Relaxed structures: Pmc21 ScAlN2(010) [wurtzite (10-10)] on Fm-3m CaO(100)

2 cells of ScAlN2(010) on 3 of CaO(100), with [100] along [011]; the film is strained by +3.0% and +2.0% in the plane and −2.4% along its normal. The learned potential PET-MAD placed the film on the substrate, for up to three pairs of terminations. DFT then relaxed up to 6 Å on each side of the interface, with the rest of the substrate held and the rest of the film rigid, and the same atoms of each slab alone.

The strained slab of Pmc21 ScAlN2(010) [wurtzite (10-10)] alone (16 Al, 32 N and 16 Sc atoms), relaxed in r2SCAN+rVV10:
64
Lattice="3.3892 0 0 0 10.1675 0 0 0 34.56" pbc="T T F"
Sc 1.694 0.807 6.867
N 1.694 2.829 6.911
Sc 1.694 5.889 6.866
N 1.694 7.911 6.911
Al 3.388 3.329 7.68
Al 3.388 8.412 7.68
N 3.388 0.176 7.801
N 3.388 5.26 7.802
N 3.389 2.722 9.483
N 3.389 7.806 9.483
Al 3.388 0.845 9.585
Al 3.388 5.929 9.586
N 1.694 0.385 10.445
N 1.694 5.468 10.445
Sc 1.694 3.301 10.483
Sc 1.694 8.385 10.483
Sc 1.695 0.757 12.541
Sc 1.695 5.841 12.541
N 1.696 2.936 12.575
N 1.696 8.02 12.575
Al 0.001 3.373 13.459
Al 0.001 8.457 13.459
N 0.001 0.174 13.573
N 0.001 5.258 13.573
N 0.001 2.719 15.213
N 0.001 7.802 15.213
Al 0.002 0.832 15.328
Al 0.002 5.916 15.328
N 1.696 0.397 16.213
Sc 1.695 3.298 16.247
N 1.696 5.481 16.213
Sc 1.695 8.382 16.247
Sc 1.695 0.757 18.313
N 1.696 2.936 18.347
Sc 1.695 5.841 18.313
N 1.696 8.02 18.347
Al 0.001 3.373 19.231
Al 0.001 8.457 19.231
N 0.001 0.174 19.345
N 0.001 5.258 19.345
N 0.001 2.719 20.985
N 0.001 7.802 20.985
Al 0.002 0.832 21.1
Al 0.002 5.916 21.1
N 1.696 0.397 21.985
Sc 1.695 3.298 22.019
N 1.696 5.481 21.985
Sc 1.695 8.382 22.019
Sc 1.695 0.757 24.079
N 1.694 2.929 24.116
Sc 1.695 5.841 24.079
N 1.694 8.013 24.116
Al 3.388 3.378 24.966
Al 3.388 8.462 24.966
N 3.389 0.169 25.078
N 3.389 5.253 25.078
N 3.388 2.708 26.744
N 3.388 7.791 26.744
Al 3.388 0.784 26.879
Al 3.388 5.868 26.879
N 1.693 0.293 27.649
N 1.693 5.377 27.649
Sc 1.692 3.359 27.657
Sc 1.692 8.442 27.657
